Relaxed structures from a DFT study of an adatom of Cr on free-standing monolayer 2H-WSe2

They can include metastable forms and reference structures, such as a clean host or a free molecule. Learned potentials proposed many of the starting structures, and made any amorphous part.

A slab (CrSe72W36, charge -2, net moment 6 μB), relaxed in r2SCAN+rVV10:
109
Lattice="19.7951 0 0 -9.8975 17.143 0 0 0 19" pbc="T T F"
Se 0.006 1.897 6.842
Se 3.303 1.903 6.828
Se 6.604 1.903 6.828
Se 9.901 1.903 6.821
Se 13.203 1.903 6.826
Se 16.498 1.903 6.827
Se -1.643 4.759 6.836
Se 1.654 4.756 6.822
Se 4.954 4.764 6.83
Se 8.253 4.76 6.813
Se 11.553 4.762 6.826
Se 14.852 4.76 6.816
Se -3.292 7.618 6.829
Se 0.004 7.617 6.827
Se 3.305 7.618 6.829
Se 6.601 7.618 6.824
Se 9.904 7.618 6.827
Se 13.201 7.618 6.825
Se -4.946 10.481 6.837
Se -1.644 10.474 6.819
Se 1.656 10.477 6.832
Se 4.956 10.477 6.822
Se 8.255 10.478 6.836
Se 11.552 10.473 6.819
Se -6.599 13.336 6.841
Se -3.3 13.333 6.831
Se 0.007 13.331 6.829
Se 3.306 13.333 6.831
Se 6.611 13.336 6.84
Se 9.9 13.335 6.843
Se -4.943 16.188 6.819
Se -1.644 16.19 6.83
Se 1.654 16.187 6.816
Se 4.956 16.193 6.836
Se 8.255 16.185 6.834
Se -8.245 16.189 6.853
W 3.332 0.003 8.489
W 9.917 -0.001 8.484
W 16.511 0.006 8.489
W 18.143 2.848 8.494
W 1.66 2.864 8.494
W 4.951 2.854 8.487
W 8.258 2.866 8.483
W 11.548 2.851 8.483
W 14.851 2.866 8.486
W 0.02 5.713 8.489
W 3.291 5.709 8.487
W 6.619 5.713 8.484
W 9.89 5.707 8.483
W 13.214 5.711 8.484
W 16.487 5.708 8.487
W -1.641 8.579 8.487
W 1.651 8.566 8.488
W 4.956 8.578 8.487
W 8.248 8.562 8.486
W 11.555 8.578 8.486
W 14.848 8.565 8.487
W -3.278 11.427 8.489
W -0.007 11.422 8.488
W 3.317 11.426 8.49
W 6.591 11.425 8.494
W 9.921 11.419 8.489
W 13.182 11.423 8.494
W -4.943 14.298 8.494
W -1.647 14.28 8.487
W 1.656 14.295 8.487
W 4.953 14.282 8.494
W 8.254 14.293 8.508
W 11.547 14.276 8.508
W -3.306 17.136 8.487
W 3.286 17.139 8.486
W 9.884 17.137 8.508
Se 6.608 1.905 10.142
Se 9.901 1.904 10.145
Se 13.199 1.905 10.143
Se -1.645 4.764 10.144
Se 4.957 4.765 10.141
Se 11.552 4.761 10.139
Se -3.293 7.617 10.145
Se 0.004 7.619 10.15
Se 3.305 7.618 10.146
Se 6.602 7.616 10.148
Se 9.904 7.614 10.143
Se 13.2 7.615 10.146
Se -4.942 10.476 10.143
Se 1.655 10.476 10.144
Se 8.254 10.469 10.146
Se -3.294 13.333 10.15
Se 0.007 13.332 10.145
Se 3.3 13.332 10.15
Se -1.641 16.192 10.142
Se 4.948 16.197 10.145
Se 0.006 1.911 10.159
Se 3.31 1.908 10.153
Se 16.491 1.909 10.155
Se 1.656 4.762 10.158
Se 8.254 4.759 10.153
Se 14.849 4.761 10.155
Se -1.643 10.473 10.157
Se 4.953 10.472 10.158
Se 11.553 10.464 10.163
Se -6.587 13.329 10.16
Se 6.598 13.329 10.161
Se 9.899 13.325 10.176
Se -8.237 16.194 10.166
Se -4.935 16.192 10.163
Se 1.652 16.19 10.156
Se 8.246 16.191 10.184
Cr 9.913 15.236 12.187

A slab (CrSe72W36, charge +1, net moment 5 μB), relaxed in HSE06:
109
Lattice="19.7233 0 0 -9.8616 17.0809 0 0 0 19" pbc="T T F"
Se 0 1.893 7.021
Se 3.289 1.899 6.988
Se 6.573 1.9 6.975
Se 9.862 1.899 6.968
Se 13.15 1.9 6.975
Se 16.434 1.899 6.988
Se -1.646 4.74 6.984
Se 1.646 4.74 6.984
Se 4.932 4.743 6.975
Se 8.218 4.745 6.968
Se 11.505 4.745 6.968
Se 14.791 4.743 6.975
Se -3.288 7.59 6.969
Se 0 7.586 6.973
Se 3.288 7.59 6.969
Se 6.576 7.591 6.968
Se 9.862 7.591 6.968
Se 13.147 7.591 6.968
Se -4.932 10.438 6.969
Se -1.645 10.438 6.967
Se 1.644 10.438 6.967
Se 4.932 10.438 6.969
Se 8.22 10.438 6.975
Se 11.503 10.438 6.975
Se -6.579 13.285 6.984
Se -3.292 13.287 6.973
Se 0 13.286 6.967
Se 3.292 13.287 6.973
Se 6.579 13.285 6.984
Se 9.862 13.283 6.988
Se -8.222 16.134 7.021
Se -4.933 16.136 6.984
Se -1.644 16.133 6.969
Se 1.644 16.133 6.969
Se 4.933 16.136 6.984
Se 8.222 16.134 7.021
W 6.58 0.001 8.638
W 9.862 0.001 8.631
W 13.143 0.001 8.638
W 4.936 2.85 8.645
W 8.22 2.849 8.632
W 11.503 2.849 8.632
W 14.787 2.85 8.645
W 0 5.693 8.643
W 3.291 5.698 8.638
W 6.577 5.694 8.633
W 9.862 5.693 8.63
W 13.146 5.694 8.632
W 16.432 5.698 8.638
W -4.932 8.539 8.631
W -1.645 8.541 8.631
W 1.645 8.541 8.631
W 4.932 8.539 8.631
W 8.219 8.537 8.632
W 11.505 8.537 8.632
W -6.573 11.381 8.638
W -3.288 11.386 8.631
W 0 11.387 8.629
W 3.287 11.386 8.631
W 6.573 11.381 8.638
W 9.862 11.381 8.645
W -4.931 14.234 8.643
W -1.643 14.235 8.631
W 1.643 14.235 8.631
W 4.931 14.234 8.643
W 0 0 8.684
W 3.304 0.012 8.659
W 16.419 0.012 8.66
W 1.662 2.855 8.66
W 18.061 2.855 8.66
W 8.22 14.213 8.659
W 11.504 14.213 8.659
Se 3.307 1.909 10.32
Se 6.586 1.9 10.301
Se 9.862 1.898 10.294
Se 13.137 1.9 10.301
Se 16.417 1.909 10.32
Se 0 1.955 10.323
Se 8.221 4.746 10.294
Se 11.502 4.746 10.294
Se -1.654 4.766 10.309
Se 1.654 4.766 10.309
Se 4.939 4.754 10.301
Se 14.784 4.754 10.301
Se -3.29 7.598 10.296
Se 0 7.599 10.296
Se 3.289 7.598 10.296
Se 6.575 7.591 10.294
Se 9.862 7.588 10.294
Se 13.148 7.591 10.294
Se -4.926 10.433 10.296
Se -1.642 10.439 10.292
Se 1.642 10.439 10.292
Se 4.926 10.433 10.296
Se 8.214 10.427 10.3
Se 11.509 10.426 10.3
Se -6.56 13.265 10.309
Se -3.281 13.281 10.296
Se 0 13.283 10.292
Se 3.281 13.281 10.296
Se 6.56 13.265 10.309
Se 9.862 13.262 10.32
Se -8.168 16.103 10.322
Se -4.907 16.129 10.309
Se -1.636 16.13 10.296
Se 1.636 16.13 10.296
Se 4.907 16.129 10.309
Se 8.168 16.103 10.322
Cr 0 -0.001 12.033

A slab (CrSe72W36, net moment 6 μB), relaxed in HSE06:
109
Lattice="19.7233 0 0 -9.8616 17.0809 0 0 0 19" pbc="T T F"
Se 0 1.888 6.848
Se 3.288 1.898 6.835
Se 6.575 1.898 6.828
Se 9.862 1.897 6.826
Se 13.149 1.898 6.828
Se 16.437 1.898 6.835
Se -1.644 4.738 6.835
Se 1.645 4.738 6.835
Se 4.932 4.744 6.828
Se 8.219 4.745 6.826
Se 11.506 4.745 6.826
Se 14.793 4.744 6.828
Se -3.286 7.59 6.828
Se 0.001 7.587 6.83
Se 3.288 7.59 6.828
Se 6.575 7.591 6.826
Se 9.862 7.591 6.826
Se 13.15 7.591 6.826
Se -4.931 10.439 6.828
Se -1.643 10.438 6.828
Se 1.645 10.438 6.828
Se 4.932 10.439 6.828
Se 8.219 10.438 6.828
Se 11.505 10.438 6.828
Se -6.58 13.287 6.835
Se -3.29 13.287 6.83
Se 0.001 13.285 6.828
Se 3.291 13.287 6.83
Se 6.581 13.287 6.835
Se 9.862 13.285 6.835
Se -8.225 16.136 6.848
Se -4.935 16.136 6.835
Se -1.644 16.132 6.828
Se 1.645 16.132 6.828
Se 4.936 16.136 6.835
Se 8.226 16.136 6.848
W 0 0 8.52
W 3.289 0.006 8.5
W 6.577 0.002 8.491
W 9.862 0 8.489
W 13.147 0.002 8.491
W 16.435 0.006 8.5
W 1.65 2.844 8.5
W 4.936 2.849 8.492
W 8.22 2.847 8.488
W 11.505 2.847 8.488
W 14.789 2.849 8.492
W 18.074 2.844 8.5
W -3.289 5.694 8.491
W 0.001 5.691 8.494
W 3.29 5.694 8.491
W 6.576 5.694 8.488
W 9.862 5.693 8.487
W 13.148 5.694 8.488
W -4.931 8.54 8.489
W -1.643 8.54 8.49
W 1.644 8.54 8.49
W 4.932 8.54 8.489
W 8.219 8.539 8.488
W 11.506 8.539 8.488
W -6.574 11.384 8.491
W -3.287 11.387 8.49
W 0.001 11.387 8.489
W 3.288 11.387 8.49
W 6.576 11.384 8.492
W 9.862 11.382 8.492
W -4.932 14.235 8.494
W -1.643 14.234 8.49
W 1.644 14.234 8.49
W 4.933 14.235 8.494
W 8.224 14.229 8.5
W 11.501 14.229 8.5
Se 8.22 4.745 10.149
Se 11.504 4.745 10.149
Se 9.862 7.59 10.149
Se 0.001 1.916 10.184
Se 3.299 1.904 10.165
Se 6.579 1.9 10.152
Se 9.862 1.898 10.15
Se 13.145 1.9 10.152
Se 16.426 1.904 10.165
Se -1.647 4.75 10.156
Se 1.648 4.75 10.156
Se 4.935 4.747 10.152
Se 14.789 4.747 10.152
Se -3.288 7.593 10.151
Se 0.001 7.592 10.152
Se 3.289 7.593 10.152
Se 6.576 7.591 10.15
Se 13.149 7.591 10.15
Se -4.929 10.436 10.151
Se -1.643 10.438 10.151
Se 1.644 10.438 10.151
Se 4.931 10.437 10.152
Se 8.219 10.433 10.153
Se 11.506 10.433 10.153
Se -6.571 13.279 10.156
Se -3.286 13.284 10.152
Se 0.001 13.285 10.151
Se 3.287 13.284 10.152
Se 6.572 13.279 10.156
Se 9.862 13.272 10.165
Se -8.202 16.123 10.183
Se -4.923 16.132 10.156
Se -1.641 16.132 10.151
Se 1.642 16.132 10.151
Se 4.924 16.132 10.156
Se 8.203 16.123 10.184
Cr -9.86 17.078 12.174

A slab (CrSe72W36, charge +1, net moment 5 μB), relaxed in rev-vdW-DF2:
109
Lattice="19.8263 0 0 -9.9132 17.1701 0 0 0 19" pbc="T T F"
Se 9.914 1.91 7.045
Se 8.262 4.769 7.044
Se 11.565 4.77 7.044
Se -3.306 7.629 7.047
Se 3.306 7.629 7.047
Se 6.611 7.629 7.045
Se 9.913 7.63 7.045
Se 13.215 7.63 7.045
Se -4.959 10.493 7.047
Se -1.654 10.492 7.045
Se 1.653 10.492 7.045
Se 4.958 10.492 7.047
Se 0 13.356 7.045
Se -1.653 16.218 7.047
Se 1.654 16.218 7.047
Se 0.001 1.893 7.124
Se 3.306 1.908 7.072
Se 6.607 1.91 7.054
Se 13.22 1.91 7.055
Se 16.522 1.908 7.072
Se -1.654 4.762 7.066
Se 1.655 4.762 7.066
Se 4.958 4.766 7.055
Se 14.869 4.766 7.055
Se 0 7.624 7.052
Se 8.264 10.493 7.055
Se 11.561 10.493 7.055
Se -6.616 13.356 7.066
Se -3.31 13.358 7.052
Se 3.311 13.358 7.053
Se 6.616 13.356 7.067
Se 9.913 13.352 7.073
Se -8.273 16.222 7.124
Se -4.962 16.221 7.066
Se 4.962 16.221 7.067
Se 8.273 16.223 7.125
W 6.617 0.002 8.737
W 9.914 0.002 8.728
W 13.21 0.003 8.737
W 4.963 2.865 8.747
W 8.265 2.864 8.73
W 11.563 2.865 8.73
W 14.864 2.865 8.747
W 0 5.721 8.744
W 3.311 5.728 8.737
W 6.613 5.724 8.73
W 9.914 5.723 8.727
W 13.214 5.725 8.73
W 16.516 5.729 8.737
W -1.654 8.585 8.729
W 1.654 8.585 8.729
W 4.959 8.583 8.728
W 8.262 8.58 8.73
W 11.564 8.581 8.73
W 14.868 8.584 8.728
W -3.305 11.445 8.729
W 0 11.447 8.726
W 3.304 11.445 8.729
W 6.607 11.438 8.738
W 9.913 11.439 8.748
W 13.219 11.438 8.737
W -4.958 14.308 8.745
W -1.651 14.31 8.729
W 1.651 14.31 8.729
W 4.958 14.309 8.745
W 0 -0.001 8.818
W 3.327 0.016 8.768
W 16.5 0.016 8.768
W 1.678 2.873 8.767
W 18.15 2.873 8.767
W 8.263 14.281 8.768
W 11.563 14.28 8.768
Se 3.329 1.921 10.448
Se 6.624 1.911 10.42
Se 9.914 1.909 10.411
Se 13.203 1.911 10.42
Se 16.499 1.922 10.448
Se -1.666 4.799 10.431
Se 1.666 4.799 10.431
Se 4.967 4.78 10.419
Se 8.265 4.771 10.412
Se 11.562 4.772 10.412
Se 14.86 4.781 10.419
Se -3.308 7.64 10.413
Se 0 7.64 10.414
Se 3.308 7.639 10.413
Se 6.61 7.63 10.412
Se 9.913 7.626 10.412
Se 13.217 7.631 10.411
Se -4.951 10.485 10.413
Se -1.651 10.494 10.409
Se 1.65 10.493 10.409
Se 4.95 10.485 10.413
Se 8.256 10.477 10.42
Se 11.569 10.478 10.42
Se -6.59 13.327 10.432
Se -3.296 13.35 10.414
Se 3.296 13.35 10.415
Se 6.59 13.327 10.432
Se 9.913 13.326 10.448
Se 0 13.353 10.409
Se -4.924 16.213 10.431
Se -1.643 16.215 10.413
Se 1.643 16.215 10.414
Se 4.924 16.213 10.432
Se 0.001 2.002 10.465
Se -8.179 16.168 10.465
Se 8.178 16.168 10.466
Cr -9.91 17.168 11.956

A slab (CrSe72W36, net moment 6 μB), relaxed in r2SCAN+rVV10:
109
Lattice="19.7951 0 0 -9.8975 17.143 0 0 0 19" pbc="T T F"
Se 3.299 1.904 6.937
Se 6.597 1.905 6.927
Se 9.897 1.905 6.923
Se 13.197 1.905 6.927
Se 16.496 1.904 6.937
Se -1.651 4.755 6.935
Se 1.65 4.755 6.935
Se 4.949 4.761 6.927
Se 8.248 4.762 6.923
Se 11.547 4.762 6.923
Se 14.846 4.761 6.927
Se -3.299 7.618 6.925
Se 0 7.614 6.928
Se 3.299 7.618 6.925
Se 6.598 7.619 6.923
Se 9.897 7.619 6.923
Se 13.197 7.619 6.923
Se -4.95 10.477 6.925
Se -1.65 10.476 6.925
Se 1.65 10.476 6.925
Se 4.95 10.477 6.925
Se 8.249 10.476 6.927
Se 11.546 10.476 6.927
Se -6.605 13.336 6.935
Se -3.303 13.336 6.928
Se 0 13.334 6.925
Se 3.303 13.335 6.928
Se 6.605 13.336 6.935
Se 9.898 13.334 6.937
Se -4.955 16.195 6.935
Se -1.651 16.191 6.925
Se 1.65 16.191 6.925
Se 4.954 16.195 6.935
Se 0 1.891 6.961
Se -8.259 16.197 6.961
Se 8.259 16.197 6.961
W 0 0 8.641
W 3.305 0.008 8.607
W 6.602 0.002 8.594
W 9.897 0 8.589
W 13.193 0.002 8.593
W 16.49 0.008 8.607
W 1.659 2.858 8.607
W 4.954 2.86 8.596
W 8.249 2.858 8.589
W 11.546 2.858 8.589
W 14.841 2.86 8.595
W 18.136 2.858 8.607
W 0 5.712 8.598
W 3.302 5.716 8.594
W 6.6 5.715 8.589
W 9.897 5.714 8.588
W 13.195 5.715 8.589
W 16.492 5.716 8.594
W -4.949 8.571 8.589
W -1.65 8.571 8.591
W 1.65 8.571 8.591
W 4.949 8.571 8.589
W 8.248 8.57 8.589
W 11.547 8.57 8.589
W -3.3 11.428 8.591
W 0 11.428 8.589
W 3.299 11.428 8.591
W 6.598 11.425 8.593
W 9.897 11.423 8.595
W 13.197 11.425 8.594
W -4.951 14.287 8.598
W -1.65 14.286 8.591
W 1.649 14.286 8.59
W 4.951 14.287 8.598
W 8.252 14.277 8.607
W 11.543 14.277 8.607
Se 0 1.945 10.303
Se 3.312 1.912 10.275
Se 6.604 1.907 10.258
Se 9.897 1.905 10.255
Se 13.19 1.907 10.258
Se 16.482 1.912 10.275
Se -1.656 4.772 10.265
Se 1.655 4.772 10.265
Se 4.954 4.766 10.258
Se 8.25 4.763 10.254
Se 11.545 4.763 10.254
Se 14.841 4.766 10.258
Se -3.301 7.622 10.256
Se 0 7.621 10.257
Se 3.301 7.622 10.256
Se 6.599 7.619 10.255
Se 9.897 7.617 10.254
Se 13.196 7.618 10.255
Se -4.947 10.473 10.256
Se -1.649 10.476 10.255
Se 1.649 10.476 10.255
Se 4.947 10.473 10.256
Se 8.247 10.469 10.258
Se 11.548 10.469 10.258
Se -6.592 13.323 10.265
Se -3.297 13.332 10.257
Se 0 13.333 10.255
Se 3.297 13.332 10.257
Se 6.592 13.323 10.265
Se 9.898 13.318 10.275
Se -8.213 16.17 10.303
Se -4.937 16.19 10.265
Se -1.647 16.19 10.256
Se 1.646 16.19 10.256
Se 4.936 16.19 10.265
Se 8.213 16.17 10.303
Cr 0 0 12.077

A slab (CrSe72W36, net moment 6 μB), relaxed in rev-vdW-DF2:
109
Lattice="19.8263 0 0 -9.9132 17.1701 0 0 0 19" pbc="T T F"
Se 3.304 1.906 6.939
Se 6.609 1.908 6.927
Se 9.915 1.907 6.923
Se 13.22 1.908 6.927
Se 16.524 1.908 6.939
Se -1.653 4.762 6.936
Se 1.653 4.761 6.937
Se 4.957 4.767 6.927
Se 8.262 4.769 6.922
Se 11.566 4.77 6.922
Se 14.87 4.768 6.927
Se -3.304 7.63 6.925
Se 0 7.625 6.929
Se 3.304 7.628 6.925
Se 6.609 7.63 6.923
Se 9.913 7.631 6.922
Se 13.217 7.632 6.923
Se -4.958 10.494 6.926
Se -1.653 10.493 6.925
Se 1.653 10.492 6.925
Se 4.958 10.493 6.925
Se 8.262 10.493 6.927
Se 11.564 10.494 6.927
Se -6.616 13.358 6.936
Se -3.309 13.357 6.929
Se 0.001 13.355 6.925
Se 3.31 13.357 6.929
Se 6.616 13.358 6.936
Se 9.913 13.356 6.939
Se -4.962 16.221 6.936
Se -1.652 16.216 6.925
Se 1.655 16.217 6.925
Se 4.965 16.221 6.937
Se 0.001 1.892 6.966
Se -8.274 16.224 6.966
Se 8.275 16.224 6.965
W 3.311 0.008 8.626
W 6.614 0.001 8.61
W 9.914 0 8.605
W 13.215 0.002 8.61
W 16.517 0.008 8.626
W 1.663 2.862 8.626
W 4.963 2.864 8.612
W 8.264 2.862 8.605
W 11.565 2.863 8.605
W 14.865 2.865 8.612
W 18.165 2.863 8.626
W 0 5.72 8.615
W 3.309 5.724 8.61
W 6.611 5.723 8.605
W 9.914 5.723 8.603
W 13.216 5.725 8.605
W 16.518 5.726 8.61
W -4.957 8.585 8.605
W -1.653 8.585 8.607
W 1.653 8.584 8.607
W 4.957 8.584 8.605
W 8.261 8.583 8.605
W 11.565 8.584 8.605
W -3.305 11.447 8.607
W 0 11.447 8.605
W 3.305 11.446 8.607
W 6.608 11.442 8.61
W 9.913 11.441 8.612
W 13.217 11.443 8.61
W -4.959 14.309 8.615
W -1.651 14.309 8.607
W 1.653 14.309 8.607
W 4.959 14.309 8.615
W 8.265 14.3 8.626
W 11.561 14.3 8.626
W 0 -0.001 8.665
Se 3.32 1.915 10.31
Se 6.617 1.91 10.291
Se 9.915 1.908 10.287
Se 13.212 1.911 10.291
Se 16.508 1.916 10.31
Se 0.001 1.953 10.342
Se -1.659 4.782 10.299
Se 1.659 4.781 10.299
Se 4.964 4.773 10.291
Se 8.264 4.77 10.286
Se 11.564 4.771 10.286
Se 14.864 4.774 10.291
Se -3.306 7.635 10.289
Se 0 7.634 10.29
Se 3.306 7.633 10.289
Se 6.61 7.63 10.287
Se 9.913 7.629 10.286
Se 13.216 7.631 10.287
Se -4.955 10.49 10.289
Se -1.651 10.493 10.287
Se 1.652 10.492 10.287
Se 4.954 10.489 10.288
Se 8.26 10.485 10.291
Se 11.566 10.486 10.291
Se -6.602 13.343 10.299
Se 6.602 13.342 10.299
Se 9.913 13.338 10.31
Se -3.301 13.353 10.29
Se 0.001 13.353 10.287
Se 3.303 13.353 10.29
Se -8.221 16.193 10.342
Se -4.942 16.216 10.299
Se -1.647 16.215 10.289
Se 1.65 16.215 10.289
Se 4.944 16.216 10.299
Se 8.222 16.193 10.342
Cr 0 -0.001 12.078
